Relaxed structures from a DFT study of interstitial H near the interface of amorphous ZrO2 on amorphous SiO2

They can include metastable forms and reference structures, such as a clean host or a free molecule. Learned potentials proposed many of the starting structures, and made any amorphous part.

A periodic cell (HO150Si35Zr40, net moment 1 μB), relaxed in r2SCAN:
226
Lattice="11 0 0 0 11 0 0 0 24.5741" pbc="T T T"
O 6.974 3.696 0.074
Zr 8.021 7.362 0.118
Si 7.948 2.386 0.182
Zr 3.252 10.807 0.195
O 1.179 3.273 0.535
O 0.687 8.737 0.493
O 6.995 1.268 0.933
Zr 4.301 7.634 0.876
O 9.271 2.815 1.051
O 1.573 0.316 1.23
Zr 10.591 4.66 1.165
O 6.225 8.017 1.236
Zr 10.754 10.402 1.325
O 8.999 8.729 1.416
O 8.701 5.846 1.464
Zr 7.226 10.094 1.504
O 3.943 0.906 1.85
O 3.318 9.264 1.924
O 8.991 0.159 2.029
Zr 2.204 2.154 2.082
O 0.616 5.94 2.305
O 4.153 3.39 2.496
O 3.445 6.727 2.476
Zr 5.647 1.978 2.704
O 0.176 1.524 2.942
O 5.799 10.809 2.947
O 7.365 3.048 2.984
O 0.199 9.178 2.991
Zr 9.243 1.932 3.14
O 9.808 4.168 3.235
Zr 7.863 5.027 3.192
Zr 1.674 7.711 3.24
O 1.578 3.566 3.419
O 7.517 9.16 3.35
Zr 9.337 8.325 3.461
Zr 3.701 10.48 3.527
O 5.944 5.532 3.646
Zr 3.966 5.085 3.676
O 2.544 1.058 3.937
O 8.348 6.678 4.348
O 8.183 0.635 4.426
Zr 0.37 5.064 4.378
O 10.939 7.18 4.491
O 2.208 6.034 4.621
O 2.73 8.81 4.556
O 5.393 1.718 4.663
Zr 6.677 10.158 4.913
Zr 1.134 2.049 5.038
O 9.992 2.385 5.22
O 3.901 3.896 5.347
O 4.673 10.234 5.272
O 9.262 9.129 5.388
O 7.601 4.437 5.475
O 6.169 8.214 5.527
O 4.485 6.326 5.642
O 0.288 0.206 5.676
Zr 6.551 6.243 5.768
O 1.293 3.932 5.854
O 10.17 5.343 6.099
Zr 9.22 0.381 6.158
Zr 4.155 8.42 6.228
Zr 9.866 7.367 6.336
Zr 4.498 2.219 6.405
Zr 9.04 3.66 6.622
Zr 2.817 5.207 6.638
O 2.446 1.616 6.657
O 7.321 10.675 6.786
O 8.07 6.818 7.132
O 0.505 8.167 7.227
O 8.411 1.86 7.267
Zr 0.919 10.207 7.252
O 2.833 9.718 7.446
O 4.918 0.582 7.633
O 3.261 7.043 7.606
O 5.964 2.897 7.693
O 9.918 10.436 7.894
O 0.051 3.029 8.021
O 3.474 3.711 7.97
O 1.26 5.603 7.989
O 5.133 8.814 7.986
O 5.887 5.785 8.155
Zr 6.808 1.007 8.352
Zr 1.891 2.283 8.584
O 8.843 4.279 8.563
O 1.07 0.431 8.858
Zr 1.691 7.48 8.874
Zr 7.833 6.08 9.07
Zr 4.029 10.396 9.081
Zr 10.886 4.668 9.203
O 9.859 6.595 9.263
Zr 5.144 4.037 9.371
Zr 4.924 7.397 9.4
O 3.447 1.378 9.636
O 6.109 10.496 9.739
O 8.492 1.147 9.794
O 3.211 8.531 9.785
O 0.468 8.954 9.834
O 6.967 7.676 9.871
Zr 10.234 10.84 9.92
O 3.886 5.768 10.01
O 6.043 2.243 10.21
O 1.456 3.593 10.203
O 6.929 4.655 10.306
O 1.098 6.256 10.501
Zr 8.081 2.943 10.719
O 9.14 9.309 10.876
O 9.939 3.856 10.988
Zr 10.439 7.607 11.027
Zr 7.103 9.389 11.115
O 4.04 3.687 11.205
O 10.91 1.071 11.284
O 5.139 8.353 11.409
O 3.907 10.627 11.427
Zr 4.3 1.731 11.539
Zr 2.641 5.199 11.627
Zr 0.46 2.874 11.947
O 8.835 6.603 11.873
Si 4.186 9.31 12.317
O 7.347 10.877 12.38
O 2.425 1.917 12.563
O 7.955 2.425 12.597
O 0.446 7.323 12.73
O 5.504 1.616 13.107
O 7.207 8.146 13.103
O 2.873 8.698 13.053
Si 7.061 1.215 13.231
O 3.478 5.945 13.316
Si 8.317 6.951 13.342
O 0.844 4.245 13.475
O 5.163 9.69 13.596
Si 1.954 1.391 14.011
O 0.327 1.766 13.998
H 10.713 1.06 14.23
O 7.682 5.723 14.178
O 2.023 10.83 14.191
Si 0.03 7.417 14.274
O 9.428 7.681 14.281
Si 6.168 8.641 14.299
Si 2.263 9.272 14.447
Si 4.332 6.046 14.665
O 5.41 7.285 14.693
O 7.51 0.948 14.771
O 9.575 4.099 14.872
Si 0.157 4.529 14.922
O 5.03 4.59 14.888
O 0.851 8.656 14.897
O 2.753 2.166 15.145
O 0.335 6.117 15.168
Si 8.261 4.855 15.431
O 7.097 9.384 15.402
O 3.287 9.12 15.678
Si 7.706 10.828 15.899
O 7.161 3.838 16.057
O 3.536 6.306 16.078
Si 5.548 3.847 16.234
O 0.706 3.818 16.265
O 4.977 2.341 16.443
O 9.274 10.874 16.366
Si 3.436 1.895 16.59
O 8.704 5.873 16.617
O 3.202 0.371 17
O 0.363 1.302 17.095
Si 3.411 9.795 17.134
O 6.915 0.186 17.257
Si 0.968 2.789 17.475
O 4.942 4.642 17.526
Si 4.274 6.128 17.517
Si 10.023 0.553 17.651
O 2.573 2.736 17.671
O 5.566 7.079 17.735
O 4.888 9.601 17.681
Si 8.94 5.763 18.207
O 2.426 9.068 18.178
Si 6.2 10.226 18.323
O 9.17 1.697 18.439
O 8.89 4.227 18.655
O 3.214 6.529 18.672
O 10.295 6.515 18.651
O 7.086 8.938 18.749
O 10.307 10.434 18.783
O 0.28 3.212 18.879
O 7.773 6.449 19.039
Si 6.534 7.429 18.979
Si 9.711 2.999 19.254
Si 2.62 7.915 19.305
O 5.881 0.106 19.628
O 1.21 7.628 19.957
Si 10.681 7.196 20.067
Si 9.804 10.132 20.303
O 5.83 7.2 20.407
O 9.828 8.527 20.449
O 3.593 8.471 20.493
O 8.316 10.683 20.61
Si 6.897 0.415 20.841
O 9.51 2.871 20.858
O 7.072 2.006 20.961
O 10.483 6.117 21.269
O 10.789 10.904 21.339
Si 4.624 7.592 21.392
Si 8.193 2.813 21.803
O 3.816 6.294 21.91
O 7.635 4.283 22.158
O 6.19 10.89 22.189
O 5.306 8.44 22.611
Si 0.325 0.349 22.794
O 0.896 1.885 22.763
Si 10.635 6.572 22.825
O 0.989 7.52 22.782
O 2.485 4.132 22.94
O 5.085 4.237 22.909
Si 3.759 5.157 23.081
O 1.619 10.3 23.096
O 8.422 2.038 23.224
O 9.372 7.44 23.28
Si 6.074 9.715 23.261
Si 6.586 4.624 23.359
Si 1.898 2.804 23.672
Si 1.51 8.712 23.708
O 6.71 6.155 23.775
O 10.751 5.356 23.893
O 10.342 0.069 24.017
O 3.098 8.675 24.047
O 7.48 9.37 23.978
O 3.065 1.8 24.195
O 3.803 5.946 24.484
O 5.231 10.243 24.561

A periodic cell (HO150Si35Zr40, charge +1), relaxed in HSE06:
226
Lattice="11 0 0 0 11 0 0 0 24.5741" pbc="T T T"
O 6.996 3.692 0.098
Zr 8.022 7.376 0.115
Si 7.973 2.389 0.208
Zr 3.259 10.777 0.257
O 0.715 8.708 0.477
O 1.173 3.279 0.57
Zr 4.313 7.609 0.917
O 7.026 1.266 0.964
O 9.287 2.826 1.088
Zr 10.602 4.675 1.164
O 6.223 8.032 1.246
O 1.563 0.282 1.304
Zr 10.764 10.336 1.28
O 9 8.732 1.42
O 8.714 5.847 1.464
Zr 7.25 10.102 1.512
O 3.944 0.894 1.904
O 3.362 9.27 1.938
O 9.046 0.157 2.019
Zr 2.208 2.137 2.102
O 0.634 5.914 2.33
O 4.179 3.377 2.536
O 3.436 6.708 2.509
Zr 5.658 1.969 2.726
O 0.206 1.586 3.021
O 7.377 3.031 3.002
O 0.205 9.128 2.973
O 5.816 10.816 2.96
Zr 9.269 1.924 3.134
O 9.81 4.173 3.245
Zr 7.872 5.001 3.151
Zr 1.668 7.681 3.274
O 7.544 9.187 3.352
O 1.637 3.573 3.455
Zr 9.343 8.32 3.457
Zr 3.698 10.48 3.544
O 5.947 5.513 3.63
Zr 3.961 5.064 3.693
O 2.554 1.054 3.978
O 8.316 6.675 4.304
O 8.214 0.628 4.422
Zr 0.382 5.04 4.372
O 10.928 7.151 4.482
O 2.738 8.796 4.555
O 5.401 1.712 4.685
O 2.206 6.021 4.661
Zr 6.679 10.172 4.895
Zr 1.134 2.048 5.044
O 9.993 2.39 5.248
O 4.677 10.219 5.266
O 3.905 3.907 5.394
O 9.287 9.094 5.38
O 7.584 4.442 5.46
O 6.166 8.238 5.51
O 4.509 6.329 5.638
O 0.297 0.225 5.74
Zr 6.565 6.279 5.653
O 1.28 3.918 5.884
O 10.169 5.329 6.067
Zr 9.223 0.414 6.155
Zr 4.152 8.411 6.211
Zr 9.863 7.346 6.313
Zr 4.501 2.216 6.4
Zr 9.006 3.689 6.587
Zr 2.796 5.197 6.646
O 2.462 1.645 6.698
O 7.325 10.699 6.76
O 8.059 6.771 7.103
O 0.49 8.123 7.224
O 8.412 1.879 7.263
Zr 0.886 10.168 7.284
O 2.811 9.71 7.449
O 4.912 0.584 7.637
O 3.236 7.032 7.579
O 5.957 2.889 7.696
O 9.879 10.409 7.873
O 3.468 3.722 8.027
O 5.121 8.79 7.974
O 1.275 5.571 8.065
O 0.126 3.039 8.189
O 5.846 5.771 8.244
Zr 6.806 0.98 8.325
O 8.892 4.306 8.52
Zr 1.922 2.268 8.582
O 1.014 0.444 8.848
Zr 1.703 7.47 8.87
Zr 7.829 6.05 9.032
Zr 4.035 10.37 9.062
Zr 5.171 4.012 9.342
Zr 10.886 4.68 9.294
O 9.841 6.558 9.323
Zr 4.953 7.403 9.393
O 3.414 1.324 9.653
O 6.102 10.464 9.71
O 8.461 1.114 9.762
O 3.225 8.519 9.766
O 0.456 8.957 9.761
O 6.977 7.64 9.873
Zr 10.186 10.81 9.866
O 3.859 5.816 10.07
O 6.014 2.217 10.194
O 6.96 4.605 10.275
O 1.449 3.598 10.457
O 1.12 6.273 10.549
Zr 8.02 2.879 10.72
O 9.118 9.298 10.808
O 9.882 3.754 10.981
Zr 10.438 7.651 11.021
Zr 7.092 9.371 11.098
O 4.04 3.66 11.153
O 10.788 0.974 11.338
O 5.155 8.351 11.405
O 3.909 10.605 11.432
Zr 4.264 1.688 11.532
Zr 2.704 5.148 11.533
Zr 0.311 2.724 11.958
O 8.926 6.629 11.956
Si 4.211 9.301 12.333
O 7.345 10.871 12.322
O 2.374 1.908 12.53
O 7.935 2.395 12.594
O 0.424 7.606 12.714
O 5.489 1.586 13.063
O 7.257 8.178 13.111
O 2.944 8.667 13.121
Si 7.043 1.175 13.211
O 3.465 5.88 13.216
O 0.887 4.168 13.346
Si 8.374 7.001 13.402
O 5.211 9.711 13.578
Si 1.96 1.372 13.997
O 0.325 1.717 14.003
O 7.704 5.787 14.223
O 2.044 10.812 14.153
Si 0.063 7.498 14.27
Si 6.18 8.636 14.287
H 10.726 1.059 14.369
O 9.461 7.728 14.367
Si 2.325 9.276 14.498
Si 4.323 6.027 14.578
O 5.38 7.277 14.572
O 7.49 0.888 14.738
O 9.593 4.1 14.687
Si 0.179 4.517 14.781
O 5.034 4.585 14.813
O 0.401 6.097 14.972
O 0.939 8.636 14.996
O 2.771 2.154 15.107
Si 8.312 4.819 15.379
O 7.076 9.351 15.43
O 3.358 9.206 15.727
Si 7.677 10.808 15.907
O 7.174 3.829 15.978
O 3.519 6.309 15.973
O 0.675 3.824 16.148
Si 5.561 3.877 16.177
O 4.952 2.395 16.438
O 9.237 10.888 16.394
Si 3.414 1.943 16.583
O 8.867 5.716 16.6
O 3.151 0.437 17.04
O 0.316 1.352 17.059
O 6.853 0.209 17.223
Si 3.38 9.866 17.199
Si 0.92 2.847 17.405
O 4.989 4.731 17.441
Si 4.254 6.183 17.424
O 2.525 2.819 17.608
O 5.49 7.202 17.649
Si 10.005 0.585 17.66
O 4.811 9.707 17.847
Si 8.926 5.731 18.206
O 2.37 9.09 18.181
Si 6.185 10.3 18.36
O 9.159 1.725 18.456
O 3.18 6.546 18.573
O 10.255 6.494 18.689
O 7.056 8.993 18.744
O 0.226 3.304 18.792
O 8.795 4.245 18.787
O 7.701 6.494 18.842
O 10.337 10.481 18.788
Si 6.482 7.485 18.894
Si 9.697 3.026 19.273
Si 2.6 7.904 19.271
O 5.96 0.207 19.655
O 1.212 7.571 19.938
Si 10.676 7.19 20.079
O 5.816 7.194 20.332
Si 9.86 10.153 20.309
O 9.865 8.549 20.441
O 3.575 8.43 20.467
O 8.384 10.715 20.639
Si 6.973 0.456 20.873
O 9.586 2.867 20.886
O 7.147 2.041 21.013
O 10.469 6.136 21.298
O 10.877 10.892 21.338
Si 4.64 7.585 21.354
Si 8.276 2.833 21.844
O 3.867 6.285 21.925
O 7.72 4.3 22.208
O 6.257 10.912 22.203
O 5.33 8.468 22.545
Si 0.399 0.341 22.793
O 0.968 1.875 22.788
Si 10.655 6.592 22.843
O 1.015 7.527 22.769
O 5.142 4.234 22.908
O 2.547 4.117 22.995
Si 3.818 5.152 23.095
O 1.69 10.294 23.129
Si 6.077 9.726 23.247
O 8.485 2.054 23.266
O 9.4 7.457 23.322
Si 6.634 4.62 23.375
Si 1.929 2.806 23.726
Si 1.559 8.695 23.705
O 6.744 6.15 23.797
O 10.784 5.383 23.918
O 10.401 0.047 24
O 7.464 9.364 24.003
O 3.132 8.645 24.088
O 3.052 1.804 24.333
O 3.873 5.938 24.5
O 5.22 10.274 24.526

A periodic cell (HO150Si35Zr40, net moment 1 μB), relaxed in HSE06:
226
Lattice="11 0 0 0 11 0 0 0 24.5741" pbc="T T T"
Zr 7.999 7.371 0.147
O 6.887 3.704 0.17
Zr 3.252 10.83 0.198
Si 7.867 2.401 0.26
O 0.64 8.801 0.486
O 1.147 3.276 0.56
Zr 4.288 7.668 0.881
O 6.934 1.279 1.018
O 9.216 2.839 1.074
O 1.603 0.306 1.246
Zr 10.577 4.671 1.172
O 6.203 8.048 1.251
O 8.965 8.742 1.414
Zr 10.758 10.456 1.361
O 8.707 5.876 1.514
Zr 7.207 10.091 1.518
O 3.952 0.92 1.86
O 3.328 9.277 1.933
O 8.962 0.17 2.013
Zr 2.199 2.139 2.074
O 0.649 5.9 2.296
O 4.159 3.414 2.542
O 3.471 6.742 2.488
Zr 5.634 1.992 2.729
O 0.139 1.456 2.881
O 7.358 3.054 3.033
O 0.194 9.154 2.968
O 5.793 10.801 2.964
Zr 9.234 1.922 3.13
O 9.821 4.158 3.234
Zr 7.895 5.02 3.238
Zr 1.681 7.702 3.246
O 1.524 3.489 3.426
Zr 9.338 8.312 3.429
O 7.525 9.164 3.351
Zr 3.711 10.483 3.519
Zr 4.035 5.127 3.7
O 5.996 5.55 3.682
O 2.529 1.039 3.916
O 8.19 0.626 4.417
Zr 0.409 5.038 4.351
O 8.384 6.688 4.373
O 10.968 7.157 4.434
O 2.725 8.803 4.549
O 2.237 6.011 4.611
O 5.37 1.686 4.671
Zr 6.68 10.141 4.902
Zr 1.152 2.038 5.029
O 10.018 2.367 5.199
O 4.681 10.191 5.249
O 3.923 3.894 5.347
O 9.31 9.117 5.336
O 7.654 4.456 5.497
O 6.189 8.198 5.528
O 0.301 0.206 5.638
O 4.518 6.309 5.629
O 1.317 3.92 5.842
Zr 6.593 6.247 5.812
O 10.209 5.333 6.042
Zr 9.237 0.378 6.122
Zr 4.17 8.39 6.197
Zr 9.899 7.356 6.258
Zr 4.504 2.217 6.395
O 2.468 1.61 6.638
Zr 9.103 3.657 6.605
Zr 2.829 5.18 6.626
O 7.353 10.672 6.753
O 8.157 6.838 7.139
O 8.452 1.855 7.245
O 0.52 8.14 7.183
Zr 0.949 10.176 7.169
O 2.846 9.669 7.445
O 4.94 0.578 7.628
O 5.995 2.881 7.64
O 3.285 7.019 7.563
O 9.946 10.37 7.813
O 5.162 8.796 7.935
O 0.125 3.04 8.041
O 3.503 3.681 7.96
O 1.293 5.595 7.997
O 5.987 5.784 8.073
Zr 6.841 0.98 8.318
O 8.933 4.295 8.514
Zr 1.921 2.242 8.578
O 1.061 0.406 8.741
Zr 1.738 7.496 8.818
Zr 7.911 6.057 9.043
Zr 4.082 10.371 9.058
Zr 10.962 4.642 9.243
Zr 5.233 3.997 9.294
O 9.914 6.519 9.37
Zr 5.011 7.412 9.353
O 3.438 1.316 9.636
O 8.513 1.081 9.749
O 6.163 10.435 9.69
O 3.285 8.498 9.753
O 0.495 8.928 9.793
Zr 10.243 10.737 9.811
O 4.038 5.756 9.914
O 7.015 7.627 9.873
O 6.082 2.212 10.121
O 1.517 3.551 10.243
O 6.992 4.612 10.23
O 1.251 6.306 10.476
Zr 8.079 2.869 10.677
O 9.17 9.249 10.824
O 9.947 3.722 10.942
O 0.007 0.953 11.123
O 4.102 3.666 11.131
Zr 10.52 7.589 11.051
Zr 7.145 9.36 11.101
O 5.184 8.329 11.412
O 4.008 10.601 11.377
Zr 4.249 1.692 11.55
Zr 2.835 5.222 11.493
Zr 0.399 2.675 11.904
O 8.951 6.58 11.942
Si 4.247 9.313 12.319
O 7.399 10.843 12.35
O 7.98 2.382 12.545
O 2.469 1.798 12.573
O 1.378 4.417 12.7
O 0.485 7.369 12.759
O 5.54 1.588 13.019
O 7.307 8.134 13.113
O 2.898 8.837 13.08
Si 7.093 1.179 13.195
O 3.61 6.039 13.161
Si 8.402 6.929 13.395
O 5.251 9.689 13.57
H 1.446 4.448 13.672
O 0.312 2.081 13.819
Si 1.767 1.429 14.013
O 7.735 5.706 14.22
O 1.673 10.852 14.212
Si 0.095 7.343 14.311
Si 6.257 8.656 14.284
O 9.499 7.619 14.37
Si 2.208 9.368 14.46
Si 4.37 6.115 14.582
O 7.482 0.943 14.75
O 5.48 7.308 14.669
O 4.98 4.627 14.828
O 9.529 4.009 15.032
O 0.969 8.5 14.996
O 0.37 5.97 15.114
O 2.599 2.114 15.201
Si 0.08 4.391 15.363
O 7.164 9.393 15.398
Si 8.223 4.835 15.505
O 3.29 9.372 15.652
Si 7.71 10.861 15.906
O 3.531 6.412 15.964
O 7.061 3.877 16.095
Si 5.447 3.889 16.197
O 4.861 2.398 16.394
O 9.243 10.957 16.444
Si 3.33 1.949 16.627
O 8.706 5.816 16.698
O 0.352 4.025 16.91
O 6.851 0.186 17.23
O 3.176 0.47 17.192
Si 3.373 9.892 17.168
O 0.344 1.361 17.251
Si 4.208 6.201 17.436
O 4.808 4.694 17.457
Si 9.981 0.608 17.736
O 2.525 2.844 17.712
O 5.529 7.089 17.711
O 4.837 9.604 17.709
Si 0.919 2.798 17.796
O 2.369 9.12 18.16
Si 8.938 5.759 18.29
Si 6.168 10.223 18.312
O 9.138 1.742 18.554
O 3.135 6.597 18.574
O 10.229 6.626 18.691
O 7.052 8.929 18.732
O 9.023 4.266 18.843
O 10.249 10.459 18.841
O 7.694 6.4 19.043
Si 6.492 7.422 18.96
O 0.331 3.011 19.285
Si 2.574 7.961 19.274
Si 9.714 2.971 19.459
O 5.867 0.109 19.615
O 1.183 7.675 19.962
Si 10.657 7.255 20.111
O 5.785 7.214 20.389
Si 9.764 10.169 20.361
O 3.561 8.473 20.469
O 9.812 8.571 20.538
O 8.271 10.704 20.662
Si 6.838 0.411 20.856
O 6.968 2.002 21.021
O 9.415 2.83 21.034
O 10.481 6.152 21.292
Si 4.582 7.594 21.374
O 10.745 10.952 21.385
Si 8.065 2.788 21.904
O 3.782 6.29 21.889
O 6.115 10.851 22.178
O 7.548 4.269 22.256
O 5.258 8.416 22.616
Si 0.319 0.392 22.821
O 0.901 1.918 22.77
O 0.957 7.56 22.808
Si 10.62 6.593 22.852
O 2.442 4.165 22.969
O 5.02 4.258 22.983
Si 3.706 5.197 23.096
O 1.611 10.339 23.099
O 8.269 1.998 23.31
O 9.331 7.416 23.308
Si 6.037 9.688 23.261
Si 6.512 4.632 23.453
Si 1.877 2.832 23.698
Si 1.48 8.76 23.721
O 10.749 5.38 23.919
O 6.661 6.157 23.869
O 7.444 9.355 23.978
O 10.362 0.139 24.065
O 3.063 8.721 24.077
O 3.039 1.837 24.247
O 3.74 6.018 24.474
O 5.209 10.235 24.561

A periodic cell (HO150Si35Zr40, charge -1), relaxed in HSE06:
226
Lattice="11 0 0 0 11 0 0 0 24.5741" pbc="T T T"
Zr 8.008 7.369 0.147
O 6.883 3.705 0.16
Zr 3.266 10.838 0.195
Si 7.853 2.396 0.265
O 1.157 3.275 0.547
O 0.645 8.817 0.49
Zr 4.285 7.668 0.88
O 6.917 1.282 1.025
O 9.207 2.835 1.065
O 1.612 0.313 1.221
Zr 10.567 4.666 1.169
O 6.202 8.039 1.233
O 8.963 8.737 1.412
Zr 10.761 10.481 1.371
O 8.702 5.87 1.508
Zr 7.201 10.091 1.52
O 3.95 0.927 1.86
O 3.346 9.288 1.925
O 8.945 0.168 2.001
Zr 2.19 2.137 2.077
O 0.642 5.89 2.283
O 4.143 3.419 2.545
O 3.462 6.745 2.477
Zr 5.622 1.997 2.744
O 0.115 1.422 2.829
O 7.35 3.056 3.031
O 0.192 9.166 2.965
O 5.788 10.8 2.966
Zr 9.222 1.919 3.129
O 9.814 4.153 3.225
Zr 1.675 7.705 3.248
Zr 7.89 5.025 3.256
O 7.514 9.155 3.343
O 1.49 3.468 3.421
Zr 9.336 8.319 3.428
Zr 3.71 10.484 3.525
Zr 4.031 5.134 3.709
O 5.99 5.555 3.679
O 2.503 1.029 3.905
Zr 0.403 5.037 4.344
O 8.18 0.621 4.407
O 8.393 6.694 4.368
O 10.965 7.161 4.42
O 2.719 8.807 4.538
O 2.229 6.013 4.594
O 5.338 1.687 4.672
Zr 6.676 10.127 4.907
Zr 1.151 2.033 5.048
O 10.017 2.358 5.179
O 4.679 10.182 5.25
O 3.914 3.899 5.341
O 9.299 9.123 5.332
O 7.659 4.464 5.489
O 6.187 8.188 5.534
O 0.293 0.199 5.631
O 4.503 6.311 5.628
O 1.313 3.93 5.827
Zr 6.579 6.236 5.844
O 10.202 5.336 6.027
Zr 9.226 0.374 6.123
Zr 4.168 8.39 6.218
Zr 9.888 7.351 6.253
Zr 4.485 2.225 6.417
O 2.456 1.619 6.63
Zr 9.115 3.647 6.607
Zr 2.818 5.18 6.638
O 7.34 10.672 6.749
O 8.15 6.85 7.135
O 8.424 1.86 7.22
O 0.503 8.134 7.172
Zr 0.93 10.161 7.166
O 2.833 9.665 7.445
O 4.925 0.573 7.622
O 5.972 2.886 7.65
O 3.268 7.02 7.56
O 9.934 10.394 7.81
O 5.15 8.786 7.946
O 0.081 3.044 7.975
O 3.483 3.678 7.951
O 1.271 5.607 7.98
O 5.981 5.796 8.051
Zr 6.82 0.998 8.322
O 8.903 4.3 8.494
Zr 1.878 2.235 8.6
O 1.06 0.394 8.722
Zr 1.729 7.501 8.825
Zr 7.897 6.063 9.042
Zr 4.074 10.368 9.066
Zr 10.938 4.642 9.216
Zr 5.185 4.012 9.331
O 9.892 6.528 9.359
Zr 4.991 7.397 9.388
O 3.423 1.307 9.63
O 8.483 1.103 9.732
O 6.154 10.443 9.687
O 3.28 8.502 9.762
O 0.493 8.945 9.773
Zr 10.252 10.79 9.824
O 4.028 5.749 9.913
O 7.013 7.631 9.876
O 6.056 2.223 10.129
O 1.476 3.549 10.151
O 6.968 4.625 10.227
O 1.225 6.343 10.467
Zr 8.067 2.887 10.672
O 9.176 9.276 10.829
O 9.903 3.78 10.92
O 0 1.079 11.019
Zr 10.523 7.607 11.045
O 4.059 3.665 11.145
Zr 7.155 9.372 11.09
O 5.205 8.339 11.42
O 3.998 10.594 11.398
Zr 4.22 1.702 11.554
Zr 2.736 5.217 11.599
Zr 0.386 2.811 11.958
O 8.975 6.594 11.956
Si 4.273 9.313 12.338
O 7.396 10.862 12.338
O 7.96 2.407 12.543
O 2.438 1.8 12.551
O 1.323 4.448 12.614
O 0.49 7.449 12.764
O 5.524 1.595 13.021
O 7.333 8.14 13.124
O 2.966 8.777 13.124
Si 7.078 1.195 13.183
O 3.643 6.089 13.179
Si 8.431 6.936 13.41
O 5.285 9.703 13.579
O 0.245 1.97 13.767
Si 1.692 1.312 13.929
O 1.522 10.727 13.964
O 7.774 5.701 14.227
Si 0.12 7.351 14.32
Si 6.29 8.67 14.292
O 9.521 7.63 14.392
Si 2.192 9.361 14.433
Si 4.395 6.142 14.587
O 7.482 0.959 14.737
O 5.514 7.333 14.705
O 5.013 4.655 14.815
H 1.255 3.728 14.853
O 9.618 4.024 14.981
O 0.392 5.991 15.117
O 1.028 8.453 15.054
O 2.591 1.779 15.175
Si 0.145 4.437 15.424
O 7.198 9.411 15.406
Si 8.277 4.787 15.477
O 3.232 9.605 15.639
Si 7.723 10.887 15.896
O 7.094 3.817 16.028
O 3.571 6.432 15.985
Si 5.475 3.876 16.157
O 4.818 2.41 16.327
O 9.253 10.991 16.44
Si 3.303 1.919 16.601
O 8.716 5.734 16.716
O 0.204 4.125 17.024
O 6.865 0.214 17.224
O 0.332 1.421 17.226
Si 3.378 9.96 17.194
O 3.224 0.537 17.412
O 4.881 4.688 17.44
Si 4.257 6.188 17.441
O 2.472 2.945 17.548
O 4.865 9.602 17.639
Si 9.99 0.645 17.728
O 5.564 7.088 17.734
Si 0.881 2.87 17.777
O 2.407 9.1 18.147
Si 8.976 5.734 18.301
Si 6.176 10.23 18.283
O 9.147 1.764 18.567
O 3.178 6.569 18.585
O 10.277 6.604 18.678
O 7.068 8.948 18.718
O 10.283 10.492 18.825
O 9.025 4.277 18.954
O 7.757 6.439 19.041
Si 6.536 7.435 18.966
O 0.359 2.995 19.308
Si 2.614 7.942 19.261
Si 9.742 2.966 19.499
O 5.868 0.101 19.598
O 1.224 7.661 19.957
Si 10.693 7.25 20.094
Si 9.788 10.175 20.338
O 5.84 7.226 20.404
O 3.603 8.467 20.449
O 9.851 8.576 20.497
O 8.286 10.692 20.633
Si 6.851 0.395 20.832
O 6.986 1.986 21.004
O 9.447 2.78 21.072
O 10.5 6.162 21.287
Si 4.615 7.591 21.368
O 10.752 10.951 21.381
Si 8.075 2.76 21.91
O 3.806 6.287 21.87
O 7.565 4.247 22.247
O 6.133 10.832 22.154
O 5.265 8.413 22.622
Si 0.327 0.394 22.819
O 0.913 1.919 22.761
Si 10.626 6.6 22.85
O 0.965 7.564 22.815
O 2.454 4.166 22.956
O 5.035 4.257 22.962
Si 3.721 5.196 23.08
O 1.617 10.34 23.091
O 8.245 1.971 23.318
O 9.337 7.427 23.298
Si 6.052 9.687 23.257
Si 6.526 4.628 23.437
Si 1.891 2.832 23.689
Si 1.484 8.769 23.726
O 6.684 6.154 23.839
O 10.745 5.382 23.913
O 7.455 9.355 23.974
O 10.37 0.146 24.062
O 3.069 8.726 24.076
O 3.06 1.836 24.219
O 3.755 6.018 24.457
O 5.224 10.248 24.549
